Relaxed surfaces of La3InO (Pm-3m)

Miller indices refer to the conventional cell with roughly a = 5.1 Å. A slab's termination, or an adsorbate's site, needn't be the most stable one. Unless it was free, the lattice is the bulk crystal's, which may come from another functional.

A (100) slab (2 In, 6 La and 2 O atoms), relaxed in RPBE with the first 5 atoms held:
10
Lattice="5.1434 0 0 0 5.1434 0 0 0 23.3551" pbc="T T F"
La 2.572 0 10.392
La 0 2.572 10.392
O 2.572 2.572 10.392
In 0 0 12.963
La 2.572 2.572 12.963
La 2.572 2.572 7.876
In 0 0 8.122
La 2.572 0 15.527
La 0 2.572 15.527
O 2.572 2.572 15.569

A (100) slab with H added as an adsorbate (1 H, 2 In, 6 La and 2 O atoms), relaxed in RPBE with the first 5 atoms held:
11
Lattice="5.1434 0 0 0 5.1434 0 0 0 23.3551" pbc="T T F"
La 2.572 2.572 6.626
In 0 0 6.872
La 2.572 0 9.142
La 0 2.572 9.142
O 2.572 2.572 9.142
La 2.572 2.572 11.706
In 0 0 11.835
La 2.572 0.002 14.295
La 0 2.572 14.295
O 2.572 2.575 14.379
H 0 5.143 15.167

A (100) slab with H added as an adsorbate (1 H, 2 In, 6 La and 2 O atoms), relaxed in RPBE with the first 5 atoms held:
11
Lattice="5.1434 0 0 0 5.1434 0 0 0 23.3551" pbc="T T F"
O 2.572 2.572 6.536
La 2.572 0 6.578
La 0 2.572 6.578
In 0 0 9.142
La 2.572 2.572 9.142
La 2.572 0.001 11.699
La 0 2.57 11.702
O 2.572 2.572 11.787
In 0 0.003 14.075
H 0 2.596 14.078
La 2.572 2.568 14.298

A (100) slab with OH added as an adsorbate (1 H, 2 In, 6 La and 3 O atoms), relaxed in RPBE with the first 5 atoms held:
12
Lattice="5.1434 0 0 0 5.1434 0 0 0 23.3551" pbc="T T F"
La 2.572 2.572 6.626
In 0 0 6.872
La 2.572 0 9.142
La 0 2.572 9.142
O 2.572 2.572 9.142
La 2.571 2.571 11.728
In 0 5.143 11.834
La 2.571 0 14.415
La 0 2.571 14.415
O 2.571 2.57 14.426
O 0 0 15.323
H 0 0 16.306

A (100) slab with OH added as an adsorbate (1 H, 2 In, 6 La and 3 O atoms), relaxed in RPBE with the first 5 atoms held:
12
Lattice="5.1434 0 0 0 5.1434 0 0 0 23.3551" pbc="T T F"
La 2.572 2.572 6.626
In 0 0 6.872
La 2.572 0 9.142
La 0 2.572 9.142
O 2.572 2.572 9.142
La 2.553 2.59 11.716
In 0.024 5.119 11.915
O 2.703 2.44 14.205
La 2.452 0.026 14.477
La 5.117 2.692 14.477
O 1.205 3.939 16.193
H 0.646 4.498 16.759

A (100) slab with La2O beyond the crystal's formula (2 In, 8 La and 3 O atoms), relaxed in r2SCAN+rVV10:
13
Lattice="5.0618 0 0 0 5.0618 0 0 0 25.7636" pbc="T T F"
La 2.531 0 7.813
La 0 2.531 7.813
O 2.531 2.531 7.815
In 0 0 10.281
La 2.531 2.531 10.391
La 2.531 0 12.882
La 0 2.531 12.882
O 2.531 2.531 12.882
La 2.531 2.531 15.372
In 0 0 15.483
O 2.531 2.531 17.949
La 2.531 0 17.951
La 0 2.531 17.951

A (100) slab with InLa beyond the crystal's formula (3 In, 7 La and 2 O atoms), relaxed in r2SCAN+rVV10:
12
Lattice="5.0618 0 0 0 5.0618 0 0 0 25.7636" pbc="T T F"
La 2.531 2.531 7.792
In 0 0 8.118
O 2.531 2.531 10.248
La 2.531 0 10.375
La 0 2.531 10.375
In 0 0 12.882
La 2.531 2.531 12.882
La 2.531 0 15.389
La 0 2.531 15.389
O 2.531 2.531 15.515
In 0 0 17.646
La 2.531 2.531 17.972

A (100) slab with La2O2 beyond the crystal's formula (4 In, 14 La and 6 O atoms), relaxed in r2SCAN+rVV10:
24
Lattice="5.0618 0 0 0 10.1236 0 0 0 25.7636" pbc="T T F"
La 2.531 0 7.689
La 0 2.855 7.841
La 0 7.268 7.841
O 2.531 2.34 7.935
O 2.531 7.783 7.935
In 0 0 10.214
La 2.531 2.597 10.356
In 0 5.062 10.406
La 2.531 7.527 10.356
La 2.531 0 12.882
La 0 2.529 12.882
O 2.531 2.534 12.882
La 2.531 5.062 12.882
La 0 7.594 12.882
O 2.531 7.59 12.882
La 2.531 2.597 15.408
In 0 5.062 15.358
La 2.531 7.527 15.408
In 0 0 15.549
O 2.531 2.34 17.828
O 2.531 7.783 17.828
La 0 2.855 17.923
La 0 7.268 17.923
La 2.531 0 18.074
